Relaxed structures from a DFT study of these cases:
- an O vacancy with added 2 H near the interface of amorphous HfO2 on amorphous In3GaZn2O8
- an O vacancy near the interface of amorphous HfO2 on amorphous In3GaZn2O8

They can include metastable forms and reference structures, such as a clean host or a free molecule. Learned potentials proposed many of the starting structures, and made any amorphous part.

A periodic cell (Ga10H2Hf40In30O159Zn20, charge +4), relaxed in r2SCAN:
261
Lattice="11 0 0 0 11 0 0 0 26.6804" pbc="T T T"
In 1.692 9.242 0.264
O 4.314 5.719 0.351
O 5.041 0.001 0.524
Ga 0.81 4.083 0.723
O 3.431 8.238 0.74
In 9.596 1.835 0.921
O 10.476 5.381 0.926
Zn 4.981 1.872 1.047
O 0.384 7.764 1.141
O 6.942 5.297 1.447
Zn 6.872 7.392 1.429
O 7.382 9.618 1.477
O 8.822 7.316 1.624
In 9.56 9.369 1.787
O 0.516 2.623 1.892
In 4.811 9.478 1.939
O 0.635 10.192 1.906
In 1.8 0.94 1.978
O 1.899 5.018 2.017
Zn 7.15 0.437 2.134
In 3.608 6.492 2.119
In 8.822 5.239 2.327
O 9.169 0.401 2.439
O 3.492 2.142 2.38
Zn 5.824 4.103 2.404
Ga 0.682 6.427 2.407
O 6.3 2.25 2.536
O 9.055 3.177 2.773
O 5.343 7.586 2.78
O 3.075 10.391 2.928
Zn 2.949 3.762 3.256
O 2.062 7.283 3.353
O 4.528 4.983 3.515
O 5.744 10.684 3.505
Zn 4.23 0.866 3.739
O 10.477 5.838 3.677
In 1.486 9.216 3.671
Zn 7.642 2.398 3.943
In 10.914 3.423 3.908
O 10.211 9.066 3.918
O 0.643 1.305 4.158
O 7.859 5.578 4.283
In 9.901 0.15 4.411
In 5.769 6.521 4.628
In 9.211 7.334 4.663
O 1.81 3.76 4.841
O 7.949 0.657 4.925
O 7.253 8.028 4.928
In 6.593 9.89 5.226
O 3.481 1.331 5.423
O 9.749 3.69 5.637
O 7 3.06 5.706
O 3.85 6.872 5.711
O 1.773 9.273 5.75
Ga 8.037 4.612 5.895
In 1.514 1.325 6.082
In 2.636 5.207 6.063
O 10.657 0.144 6.391
O 6.281 5.474 6.401
Ga 3.279 8.445 6.443
O 4.714 9.663 6.406
O 9.885 7.79 6.597
Ga 4.17 0.387 6.826
Zn 5.428 3.558 6.82
In 7.537 1.323 6.904
Zn 0.157 9.233 6.867
O 7.467 10.22 7.139
O 0.986 5.53 7.279
O 5.488 1.526 7.396
In 10.604 3.991 7.533
O 3.741 4.167 7.487
O 8.733 5.209 7.64
O 2.673 0.355 7.896
O 0.829 2.282 7.915
O 8.931 2.34 8.032
Ga 9.144 6.999 8.025
Zn 6.232 6.102 8.15
O 2.744 8.092 8.217
In 10.307 0.789 8.374
Zn 1.562 6.602 8.709
O 10.943 9.823 8.732
O 7.517 7.546 8.82
O 6.202 4.024 8.858
In 6.734 9.619 8.94
Zn 5.378 1.3 9.347
Zn 2.114 1.821 9.406
In 2.739 9.79 9.404
O 7.213 0.69 9.462
In 8.054 3.601 9.525
In 4.189 4.398 9.527
O 10.393 6.878 9.452
O 4.793 10.373 9.641
O 10.169 3.99 9.731
O 5.175 6.406 9.805
O 3.963 2.333 10.049
O 2.509 5.632 10.171
H 0.501 7.729 10.29
H 9.533 8.144 10.354
O 1.604 0.124 10.497
O 9.983 0.746 10.507
Ga 10.935 10.007 10.591
Ga 9.999 5.59 10.674
O 1.22 8.274 10.682
O 9.306 8.916 10.908
In 6.889 7.066 10.964
O 8.188 5.495 11.138
In 3.687 7.131 11.145
O 6.596 9.102 11.052
O 1.621 2.745 11.206
In 7.977 0.713 11.323
In 10.537 2.681 11.476
O 8.357 2.799 11.528
O 3.463 9.14 11.591
Ga 5.108 10.07 11.623
O 5.699 0.885 12.127
O 4.062 4.199 12.05
In 1.955 4.653 12.06
In 3.986 2.119 12.18
O 10.863 5.042 12.16
Zn 1.291 0.526 12.365
O 5.403 6.843 12.526
O 0.127 9.917 12.539
Zn 8.073 4.267 12.859
In 1.437 8.32 12.881
O 2.602 6.54 12.972
In 9.256 8.93 13.07
O 8.089 10.734 13.08
O 10.848 1.579 13.212
Ga 4.95 5.228 13.305
O 2.776 1.026 13.51
O 10.68 7.397 13.615
O 5.237 9.905 13.616
O 6.364 4.13 13.67
O 7.826 7.699 13.868
O 1.315 3.955 14.001
Zn 5.974 8.105 13.99
Hf 6.457 0.42 14.344
O 9.223 4.533 14.364
Hf 10.985 5.557 14.365
Zn 3.485 10.339 14.463
O 2.337 8.729 14.732
Zn 9.859 0.699 14.766
Hf 1.193 2.107 14.814
O 5.206 1.937 14.982
O 4.353 5.353 15.042
O 0.606 0.006 15.384
O 8.17 0.329 15.463
Zn 8.3 6.786 15.496
Hf 3.213 7.054 15.55
O 5.003 8.053 15.643
O 10.478 2.453 15.718
Hf 5.886 3.899 15.72
O 1.484 6.017 15.785
O 9.995 5.971 16.191
O 5.865 10.796 16.18
O 2.525 2.449 16.258
O 7.516 2.744 16.275
O 7.059 5.425 16.31
O 3.147 10.77 16.32
Hf 9.227 3.904 16.44
Hf 1.393 9.774 16.751
Hf 4.39 1.264 16.884
O 7.697 7.969 16.993
O 4.794 3.386 17.296
O 2.608 7.88 17.339
Hf 5.869 8.963 17.253
Hf 7.851 0.923 17.382
O 10.86 8.302 17.352
O 0.147 4.158 17.572
Hf 0.63 6.393 17.667
O 9.558 10.705 17.677
Hf 2.016 3.342 17.968
O 8.639 4.667 18.202
O 5.991 1.283 18.327
O 9.245 2.11 18.261
Hf 7.103 6.047 18.324
Hf 9.093 8.821 18.337
O 5.347 7.398 18.402
O 4.543 9.925 18.539
O 7.28 10.042 18.513
O 1.336 10.7 18.5
O 3.404 1.924 18.685
O 2.198 5.223 18.682
O 0.898 2.151 19.121
Hf 10.507 0.58 19.286
O 6.008 4.847 19.315
Hf 3.643 8.173 19.429
Hf 5.295 3.027 19.468
Hf 10.061 3.704 19.459
O 10.682 5.904 19.488
O 8.352 7.211 19.468
O 1.523 7.75 19.753
O 10.05 9.494 19.992
Hf 2.545 0.692 20.12
Hf 5.928 10.716 20.071
O 6.868 2.461 20.512
O 3.647 6.568 20.645
O 4.549 1.044 20.743
O 9.847 1.969 20.721
O 8.719 4.525 20.723
Hf 1.54 5.815 20.655
O 2.748 9.726 20.755
O 5.108 9.045 20.928
O 0.666 0.198 21.021
O 0.516 4.016 21.01
O 4.316 3.698 21.137
Hf 9.289 6.372 21.158
Hf 0.725 9.087 21.221
O 7.385 10.679 21.378
O 2.318 1.95 21.717
O 0.106 6.99 21.875
Hf 7.513 3.503 22.024
Hf 0.34 2.162 22.107
O 8.021 7.623 22.095
Hf 4.402 5.497 22.232
O 6.412 5.207 22.393
O 2.263 5.656 22.536
Hf 3.915 9.137 22.627
Hf 4.166 2.161 22.674
Hf 8.209 9.533 22.683
O 1.972 8.563 22.835
O 10.22 9.408 22.8
O 4.187 0.041 23.127
O 8.848 5.367 23.079
O 6.199 2.367 23.257
O 8.901 2.615 23.298
O 4.81 7.363 23.286
O 4.028 4.054 23.623
O 0.599 0.681 23.728
O 0.449 3.27 23.815
Hf 7.24 6.589 23.812
Hf 1.343 6.866 23.845
O 7.261 8.644 24.274
O 8.604 10.916 24.279
O 3.217 1.848 24.579
Hf 9.716 4.203 24.55
Hf 7.509 1.701 24.695
Hf 10.502 10.253 24.702
O 6.117 0.183 24.93
O 10.918 5.909 24.916
O 3.738 9.188 24.866
O 5.739 5.782 25.012
O 2.788 6.285 25.061
O 0.568 8.497 25.246
Hf 4.109 0.114 25.27
Hf 1.171 1.895 25.275
O 8.049 3.492 25.524
O 8.385 6.247 25.506
Hf 3.851 4.299 25.599
Hf 4.465 7.362 25.602
Hf 7.259 9.866 26.068
O 10.825 0.572 26.208
O 10.593 3.123 26.182
O 9.272 9.133 26.229
O 2.163 3.501 26.302
Zn 6.763 4.688 26.305
O 5.297 3.146 26.355
Hf 10.012 7.102 26.357
O 2.357 0.296 26.511
O 6.007 8.281 26.567
O 7.878 0.95 26.677

A periodic cell (Ga10H2Hf40In30O159Zn20), relaxed in r2SCAN:
261
Lattice="11 0 0 0 11 0 0 0 26.6804" pbc="T T T"
O 4.318 5.715 0.319
In 1.727 9.251 0.269
O 5.056 10.99 0.502
Ga 0.833 4.074 0.739
O 3.475 8.241 0.72
In 9.612 1.827 0.933
O 10.504 5.381 0.895
Zn 5.03 1.863 1.07
O 0.404 7.767 1.114
O 6.968 5.275 1.414
Zn 6.896 7.374 1.407
O 7.424 9.632 1.453
O 8.846 7.318 1.558
In 9.62 9.371 1.787
O 0.529 2.604 1.869
O 0.71 10.198 1.901
O 1.917 5.002 2.042
In 4.852 9.492 1.965
In 1.847 0.967 2.059
In 3.656 6.471 2.114
Zn 7.228 0.386 2.271
In 8.854 5.253 2.313
O 3.54 2.188 2.408
Ga 0.726 6.444 2.401
O 9.236 0.393 2.456
O 6.362 2.223 2.533
Zn 5.91 4.088 2.473
O 9.091 3.188 2.744
O 5.394 7.589 2.754
O 3.151 10.423 2.952
O 2.117 7.318 3.291
Zn 3.006 3.78 3.404
O 4.575 4.997 3.483
O 5.826 10.656 3.54
O 10.508 5.865 3.663
In 1.562 9.238 3.711
Zn 4.342 0.895 3.761
In 10.946 3.45 3.935
O 10.27 9.072 3.881
Zn 7.725 2.395 3.957
O 0.744 1.327 4.16
O 7.854 5.612 4.212
In 10.011 0.147 4.477
In 5.758 6.554 4.655
In 9.252 7.367 4.67
O 8.051 0.663 4.948
O 1.824 3.822 4.974
O 7.282 8.023 5.051
In 6.689 9.926 5.343
O 3.635 1.5 5.413
O 7.049 3.067 5.675
O 9.794 3.71 5.652
O 3.855 6.899 5.723
Ga 8.049 4.646 5.828
O 1.875 9.226 5.764
In 1.64 1.577 6.087
In 2.563 5.311 6.296
O 4.764 9.78 6.327
O 6.253 5.444 6.366
O 10.805 0.214 6.465
Ga 3.414 8.499 6.498
O 9.879 8.05 6.568
Ga 4.287 0.503 6.819
In 7.679 1.408 6.94
Zn 5.454 3.565 6.856
Zn 0.321 9.306 6.902
O 7.535 10.334 7.255
O 8.784 5.439 7.374
O 5.618 1.585 7.462
In 10.533 4.108 7.643
O 3.772 4.221 7.563
O 0.965 5.756 7.642
O 2.772 0.497 7.845
Ga 8.855 7.228 7.794
O 0.918 2.468 7.913
O 9.083 2.389 8.088
Zn 6.221 6.073 8.137
O 3.038 8.195 8.304
In 10.537 0.811 8.46
H 10.815 6.605 8.684
O 6.339 4.097 8.846
O 7.359 7.597 8.777
O 0.594 9.883 8.804
Zn 1.869 6.805 9.016
O 10.12 7.049 9.248
In 7.057 9.743 9.17
Zn 2.222 2.023 9.327
Zn 5.479 1.304 9.44
In 2.815 9.961 9.402
In 4.331 4.423 9.604
O 7.348 1.043 9.718
In 8.012 3.321 9.735
O 4.993 10.383 9.697
O 10.024 4.28 9.795
O 5.197 6.412 9.835
O 4.061 2.419 9.956
O 9.051 9.762 10.013
Ga 10.727 8.98 10.185
O 2.695 5.604 10.323
O 10.462 1.161 10.479
O 2.342 0.484 10.71
O 1.161 7.83 10.659
Ga 9.784 5.868 10.819
In 6.873 6.998 10.98
O 1.656 2.952 11.177
O 8.008 5.326 11.236
In 3.767 7.166 11.226
In 8.615 0.524 11.286
O 6.637 9.013 11.262
H 9.251 7.46 11.49
In 10.614 3.009 11.566
O 3.447 9.137 11.606
Ga 5.127 10.077 11.646
O 8.493 2.693 11.731
Zn 0.847 0.399 11.884
In 3.585 1.887 11.971
O 10.88 9.667 12.062
O 4.039 4.018 12.169
In 2.025 4.742 12.164
O 10.857 5.212 12.191
O 5.454 0.858 12.282
O 5.383 6.706 12.595
In 1.362 8.31 12.774
Zn 8.041 4.169 12.93
In 9.124 8.746 12.982
O 10.779 1.482 13.124
O 8.154 10.666 13.096
O 2.589 6.572 13.188
Ga 4.971 5.049 13.325
O 2.54 0.931 13.54
O 5.185 9.81 13.676
O 6.397 4.051 13.837
O 10.687 7.481 13.816
O 1.183 3.893 13.98
O 7.751 7.639 13.998
Zn 5.904 8.022 14.014
Hf 6.335 0.408 14.255
Zn 3.351 10.333 14.345
O 9.194 4.568 14.42
Hf 10.961 5.58 14.392
Zn 9.728 0.641 14.635
Hf 1.123 1.984 14.714
O 2.223 8.733 14.686
O 4.295 5.272 15.044
O 5.183 1.909 15.113
O 8.034 0.47 15.423
Hf 3.138 6.987 15.389
O 0.443 10.905 15.361
Zn 8.284 6.71 15.557
O 10.379 2.37 15.657
O 4.913 7.95 15.679
Hf 5.803 3.882 15.818
O 1.474 5.91 15.826
O 2.428 2.338 16.217
O 5.801 10.72 16.161
O 9.991 5.95 16.252
O 3.079 10.698 16.281
O 7.462 2.814 16.423
Hf 9.251 3.849 16.436
O 6.933 5.458 16.375
Hf 1.33 9.718 16.674
Hf 4.313 1.165 16.862
O 7.651 7.946 17.024
Hf 5.816 8.922 17.216
O 2.507 7.816 17.289
Hf 7.793 0.93 17.353
O 4.594 3.392 17.353
O 10.799 8.278 17.371
O 0.145 4.096 17.567
Hf 0.644 6.401 17.666
O 9.482 10.685 17.662
Hf 2.037 3.304 17.905
O 8.635 4.654 18.206
O 5.933 1.262 18.307
O 9.243 2.083 18.251
Hf 7.082 6.015 18.346
Hf 9.042 8.806 18.334
O 5.312 7.382 18.436
O 4.486 9.903 18.516
O 7.223 10.022 18.517
O 1.281 10.661 18.466
O 3.351 1.843 18.671
O 2.183 5.176 18.705
O 0.895 2.134 19.115
Hf 10.488 0.56 19.235
O 5.976 4.794 19.307
Hf 5.229 2.983 19.448
Hf 10.063 3.676 19.434
Hf 3.598 8.145 19.375
O 10.679 5.861 19.493
O 8.347 7.188 19.482
O 1.485 7.709 19.73
O 10.01 9.48 19.993
Hf 5.899 10.693 20.044
Hf 2.498 0.659 20.101
O 6.83 2.431 20.489
Hf 1.529 5.77 20.64
O 3.625 6.568 20.644
O 4.518 1.033 20.725
O 9.829 1.939 20.702
O 8.71 4.494 20.713
O 2.717 9.694 20.727
O 5.083 9.034 20.907
O 0.634 0.171 21.004
O 0.489 3.988 21.03
O 4.274 3.685 21.123
Hf 9.292 6.337 21.145
Hf 0.699 9.061 21.192
O 7.34 10.655 21.377
O 2.294 1.918 21.711
O 0.102 6.97 21.869
Hf 7.496 3.471 21.989
Hf 0.311 2.133 22.093
O 8.027 7.603 22.081
Hf 4.397 5.489 22.215
O 6.41 5.187 22.368
O 2.259 5.631 22.528
Hf 3.906 9.121 22.599
Hf 4.147 2.143 22.652
Hf 8.213 9.517 22.658
O 1.964 8.552 22.813
O 10.228 9.384 22.787
O 4.178 0.025 23.106
O 8.853 5.354 23.064
O 6.188 2.345 23.231
O 8.909 2.595 23.259
O 4.809 7.352 23.26
O 4.035 4.045 23.608
O 0.603 0.666 23.719
O 0.447 3.247 23.801
Hf 7.253 6.576 23.8
Hf 1.349 6.858 23.829
O 7.273 8.638 24.247
O 8.62 10.908 24.236
Hf 9.73 4.189 24.531
O 3.22 1.84 24.554
Hf 7.522 1.685 24.667
Hf 10.511 10.233 24.69
O 3.754 9.181 24.845
O 6.129 0.172 24.904
O 10.926 5.896 24.889
O 5.75 5.773 24.992
O 2.802 6.288 25.035
O 0.591 8.488 25.232
Hf 4.119 0.109 25.26
Hf 1.174 1.875 25.278
O 8.034 3.5 25.46
O 8.402 6.254 25.476
Hf 3.86 4.287 25.584
Hf 4.481 7.362 25.599
Hf 7.28 9.877 26.066
O 10.833 0.549 26.191
O 10.59 3.11 26.166
O 9.287 9.131 26.194
O 5.293 3.113 26.323
O 2.159 3.511 26.27
Zn 6.75 4.655 26.297
Hf 10.028 7.101 26.342
O 2.375 0.303 26.48
O 6.048 8.266 26.532
O 7.921 0.951 26.618

A periodic cell (Ga10H2Hf40In30O159Zn20, charge +1, net moment 1 μB), relaxed in r2SCAN:
261
Lattice="11 0 0 0 11 0 0 0 26.6804" pbc="T T T"
O 4.325 5.707 0.336
In 1.72 9.242 0.29
O 5.062 10.977 0.52
O 3.467 8.23 0.737
Ga 0.828 4.066 0.754
In 9.613 1.815 0.948
O 10.505 5.377 0.918
Zn 5.039 1.853 1.069
O 0.399 7.761 1.138
O 6.97 5.271 1.437
Zn 6.896 7.372 1.43
O 7.426 9.618 1.476
O 8.846 7.311 1.575
In 9.621 9.354 1.815
O 0.539 2.598 1.898
O 0.707 10.18 1.938
O 1.919 4.998 2.048
In 4.847 9.476 1.974
In 1.844 0.945 2.056
In 3.652 6.461 2.126
Zn 7.223 0.378 2.273
In 8.858 5.251 2.331
O 3.538 2.166 2.395
Ga 0.725 6.435 2.421
O 9.236 0.379 2.473
O 6.359 2.217 2.539
Zn 5.903 4.081 2.476
O 9.098 3.182 2.75
O 5.383 7.575 2.773
O 3.143 10.404 2.964
O 2.119 7.3 3.317
Zn 3.002 3.759 3.372
O 4.573 4.983 3.5
O 5.813 10.651 3.545
O 10.511 5.859 3.685
In 1.576 9.219 3.75
Zn 4.332 0.888 3.752
Zn 7.732 2.388 3.949
In 10.949 3.43 3.945
O 10.281 9.053 3.923
O 0.718 1.305 4.195
O 7.878 5.609 4.231
In 9.994 0.125 4.494
In 5.773 6.543 4.663
In 9.259 7.347 4.723
O 8.036 0.65 4.935
O 1.83 3.793 4.933
O 7.289 8.033 4.981
In 6.671 9.908 5.334
O 3.592 1.45 5.397
O 9.77 3.673 5.646
O 7.043 3.058 5.657
Ga 8.057 4.633 5.839
O 3.876 6.864 5.759
O 1.903 9.169 5.812
In 1.606 1.51 6.125
In 2.604 5.249 6.255
O 6.284 5.427 6.358
O 4.76 9.728 6.356
O 10.767 0.153 6.485
O 9.904 7.992 6.614
Ga 3.427 8.435 6.577
Ga 4.276 0.466 6.791
Zn 5.463 3.545 6.828
In 7.647 1.401 6.915
Zn 0.321 9.266 6.898
O 7.506 10.334 7.229
O 5.596 1.554 7.434
O 8.783 5.395 7.433
O 3.778 4.137 7.518
O 0.952 5.619 7.452
In 10.52 4.039 7.635
O 2.751 0.488 7.801
O 0.856 2.384 7.926
Ga 9.07 7.142 7.963
O 9.057 2.326 8.078
Zn 6.441 6.007 8.141
O 3.01 8.126 8.408
In 10.408 0.681 8.504
O 6.358 4.04 8.82
O 7.476 7.575 8.811
O 0.601 9.838 8.803
Zn 1.336 6.667 8.985
In 7.061 9.711 9.13
Zn 5.42 1.274 9.414
Zn 2.143 2.077 9.353
In 2.733 10.037 9.351
O 10.213 7.117 9.456
In 4.343 4.405 9.552
O 4.939 10.347 9.646
O 7.289 1.078 9.74
In 8.003 3.258 9.743
O 5.285 6.362 9.735
O 10.004 4.22 9.775
O 9.116 9.948 9.8
O 4.015 2.411 9.927
O 2.65 5.602 10.142
Ga 10.686 8.918 10.168
O 10.442 1.208 10.498
In 3.667 7.405 10.469
O 1.315 7.876 10.626
O 2.313 0.511 10.721
Ga 9.766 5.819 10.744
In 6.841 7.037 11.047
O 1.638 2.991 11.183
O 8.013 5.362 11.236
O 6.644 9.088 11.203
In 8.58 0.528 11.27
H 8.976 7.653 11.502
In 10.607 3.034 11.61
O 3.462 9.101 11.597
Ga 5.096 10.079 11.627
Zn 0.779 0.374 11.823
O 8.495 2.701 11.762
In 3.557 1.912 11.967
In 2.053 4.844 12.037
O 10.868 9.623 12.002
O 4.033 4.05 12.098
O 10.863 5.273 12.133
O 5.409 0.861 12.265
O 5.236 6.785 12.493
In 1.444 8.292 12.699
Zn 8.067 4.223 12.936
In 9.075 8.734 13.008
O 10.8 1.448 13.147
O 8.166 10.701 13.1
Ga 4.965 5.12 13.228
O 2.238 6.451 13.408
O 2.534 0.953 13.579
O 5.165 9.814 13.657
O 6.394 4.134 13.787
O 10.673 7.567 13.823
O 1.192 3.917 13.902
O 7.664 7.661 14.038
Zn 5.795 7.985 13.981
Hf 6.298 0.405 14.249
O 9.307 4.542 14.377
Hf 0.045 5.676 14.353
Zn 3.369 10.345 14.389
H 0.537 10.096 14.525
Zn 9.623 0.747 14.581
Hf 1.158 2.12 14.647
O 2.216 8.766 14.647
O 4.289 5.29 14.972
O 5.184 1.934 15.085
Hf 3.084 6.946 15.34
O 0.243 10.6 15.294
O 7.981 0.436 15.449
Zn 8.275 6.744 15.566
O 10.422 2.295 15.677
O 4.839 7.951 15.681
Hf 5.805 3.916 15.766
O 1.486 5.843 15.911
O 5.689 10.712 16.128
O 2.412 2.396 16.206
O 10 5.976 16.211
O 2.962 10.773 16.298
O 7.494 2.839 16.362
Hf 9.29 3.859 16.394
O 6.91 5.485 16.363
Hf 4.29 1.211 16.84
Hf 1.381 9.609 16.837
O 7.626 7.957 17.046
Hf 5.779 8.918 17.195
O 4.613 3.398 17.321
O 2.438 7.864 17.27
Hf 7.788 0.965 17.364
O 10.759 8.264 17.437
O 0.117 4.095 17.573
Hf 0.586 6.379 17.687
O 9.478 10.708 17.688
Hf 2.012 3.316 17.916
O 8.642 4.677 18.159
O 5.916 1.28 18.285
O 9.219 2.102 18.273
Hf 7.081 6.02 18.338
O 5.291 7.388 18.438
Hf 9 8.832 18.366
O 4.465 9.9 18.519
O 7.195 10.053 18.501
O 1.266 10.63 18.529
O 3.335 1.867 18.672
O 2.155 5.177 18.725
O 0.873 2.126 19.117
Hf 10.455 0.575 19.279
O 5.975 4.797 19.3
Hf 5.221 2.997 19.442
Hf 10.032 3.69 19.441
O 10.664 5.863 19.513
O 8.332 7.196 19.496
Hf 3.638 8.154 19.455
O 1.508 7.726 19.771
O 9.987 9.496 20.025
Hf 5.878 10.703 20.036
Hf 2.484 0.683 20.125
O 6.815 2.416 20.485
O 4.5 1.034 20.728
O 9.796 1.958 20.725
O 8.666 4.513 20.694
Hf 1.522 5.778 20.662
O 3.632 6.542 20.666
O 2.707 9.726 20.774
O 5.058 9.023 20.91
O 0.614 0.192 21.034
O 0.463 3.993 21.042
O 4.286 3.683 21.139
Hf 9.279 6.343 21.161
Hf 0.692 9.074 21.217
O 7.308 10.63 21.381
O 2.282 1.936 21.732
O 0.094 6.975 21.882
Hf 7.491 3.456 21.988
Hf 0.292 2.147 22.115
O 8.016 7.605 22.099
Hf 4.398 5.481 22.243
O 6.411 5.176 22.389
O 2.251 5.627 22.547
Hf 3.891 9.13 22.632
Hf 4.143 2.143 22.666
Hf 8.2 9.518 22.676
O 1.955 8.554 22.84
O 10.216 9.383 22.81
O 4.18 0.03 23.125
O 8.859 5.351 23.068
O 6.187 2.34 23.239
O 8.902 2.598 23.273
O 4.801 7.356 23.276
O 4.027 4.035 23.629
O 0.591 0.667 23.74
O 0.44 3.25 23.826
Hf 7.255 6.569 23.814
Hf 1.345 6.853 23.848
O 7.271 8.632 24.271
O 8.612 10.909 24.256
O 3.212 1.833 24.575
Hf 9.719 4.193 24.552
Hf 7.514 1.686 24.685
Hf 10.503 10.23 24.71
O 6.125 0.172 24.924
O 10.926 5.893 24.912
O 3.749 9.182 24.864
O 5.748 5.773 25.004
O 2.8 6.283 25.055
Hf 4.117 0.109 25.28
Hf 1.169 1.873 25.293
O 0.585 8.485 25.256
O 8.032 3.494 25.484
O 8.406 6.236 25.489
Hf 3.854 4.281 25.604
Hf 4.479 7.358 25.61
Hf 7.275 9.872 26.087
O 10.836 0.542 26.218
O 10.586 3.105 26.191
O 9.282 9.127 26.216
O 5.296 3.11 26.333
O 2.157 3.502 26.292
Zn 6.749 4.66 26.313
Hf 10.027 7.098 26.36
O 2.376 0.294 26.513
O 7.913 0.945 26.645
O 6.039 8.264 26.56
